Relaxed structures: P-3m1 SrMg2As2(0001) on F-43m ZnS(110)

5 cells of SrMg2As2(0001) on 4 of ZnS(110), with [1-100] along [1-10]; the film is strained by −0.4% and −2.4% in the plane and +0.9% along its normal. The learned potential PET-MAD placed the film on the substrate, for up to three pairs of terminations. DFT then relaxed up to 6 Å on each side of the interface, with the rest of the substrate held and the rest of the film rigid, and the same atoms of each slab alone.

The strained slab of P-3m1 SrMg2As2(0001) alone (30 As, 30 Mg and 15 Sr atoms), relaxed in r2SCAN+rVV10:
75
Lattice="-7.595 0 0 -3.7975 -10.7409 0 0 0 33.6" pbc="T T F"
Mg -5.268 -9.004 6.726
Mg -9.069 -6.856 6.727
Mg -5.269 -4.707 6.725
Mg -1.471 -2.56 6.725
Mg -5.269 -0.412 6.725
As -7.784 -9.005 7.35
As -3.991 -6.855 7.349
As -7.786 -4.709 7.349
As -3.987 -2.56 7.349
As -0.19 -0.412 7.348
Sr -10.319 -9.005 9.369
Sr -6.521 -6.856 9.369
Sr -2.724 -4.709 9.368
Sr -6.522 -2.56 9.368
Sr -2.725 -0.411 9.367
As -5.25 -9.006 11.306
As -9.048 -6.857 11.306
As -5.249 -4.709 11.306
As -1.453 -2.561 11.306
As -5.249 -0.413 11.306
Mg -7.767 -9.005 12.125
Mg -3.97 -6.857 12.125
Mg -7.767 -4.709 12.125
Mg -3.97 -2.561 12.125
Mg -0.172 -0.412 12.125
Mg -5.255 -9.007 14.027
Mg -9.053 -6.859 14.027
Mg -5.255 -4.71 14.027
Mg -1.458 -2.562 14.027
Mg -5.255 -0.414 14.027
As -7.774 -9.006 14.844
As -3.977 -6.858 14.844
As -7.774 -4.71 14.844
As -3.977 -2.562 14.844
As -0.179 -0.413 14.844
Sr -10.308 -9.006 16.802
Sr -6.511 -6.858 16.802
Sr -2.713 -4.71 16.802
Sr -6.511 -2.562 16.802
Sr -2.713 -0.413 16.802
As -5.248 -9.005 18.76
As -9.045 -6.857 18.76
As -5.248 -4.709 18.76
As -1.45 -2.56 18.76
As -5.248 -0.412 18.76
Mg -7.767 -9.005 19.577
Mg -3.97 -6.857 19.577
Mg -7.767 -4.709 19.577
Mg -3.97 -2.561 19.577
Mg -0.172 -0.412 19.577
Mg -5.255 -9.007 21.478
Mg -9.053 -6.859 21.478
Mg -5.255 -4.71 21.478
Mg -1.458 -2.562 21.478
Mg -5.255 -0.414 21.478
As -7.774 -9.006 22.296
As -3.977 -6.858 22.296
As -7.774 -4.71 22.296
As -3.977 -2.562 22.296
As -0.179 -0.413 22.296
Sr -10.3 -9.005 24.233
Sr -6.503 -6.857 24.233
Sr -2.705 -4.709 24.233
Sr -6.503 -2.561 24.233
Sr -2.705 -0.412 24.233
As -5.245 -9.008 26.257
As -9.043 -6.859 26.257
As -5.245 -4.711 26.257
As -1.448 -2.563 26.257
As -5.245 -0.415 26.257
Mg -7.763 -9.005 26.875
Mg -3.966 -6.857 26.875
Mg -7.763 -4.709 26.875
Mg -3.966 -2.561 26.875
Mg -0.168 -0.413 26.875
